Relaxed structures from a DFT study of the gas-phase abstraction BCl3 + SiCl3 → BCl2 + SiCl4

They can include metastable forms and fragments. Learned potentials proposed many of the starting structures.

The reactants' complex (1 B, 6 Cl and 1 Si atoms, doublet), relaxed in ωB97X-D3(BJ):
8
pbc="F F F"
Cl -2.054 -0.624 -0.903
B -0.996 0.702 -0.365
Cl -1.35 1.471 1.2
Cl -0.176 1.675 -1.609
Cl 0.163 -1.79 1.746
Si 0.78 -0.549 0.286
Cl 2.206 0.702 0.958
Cl 1.427 -1.586 -1.313
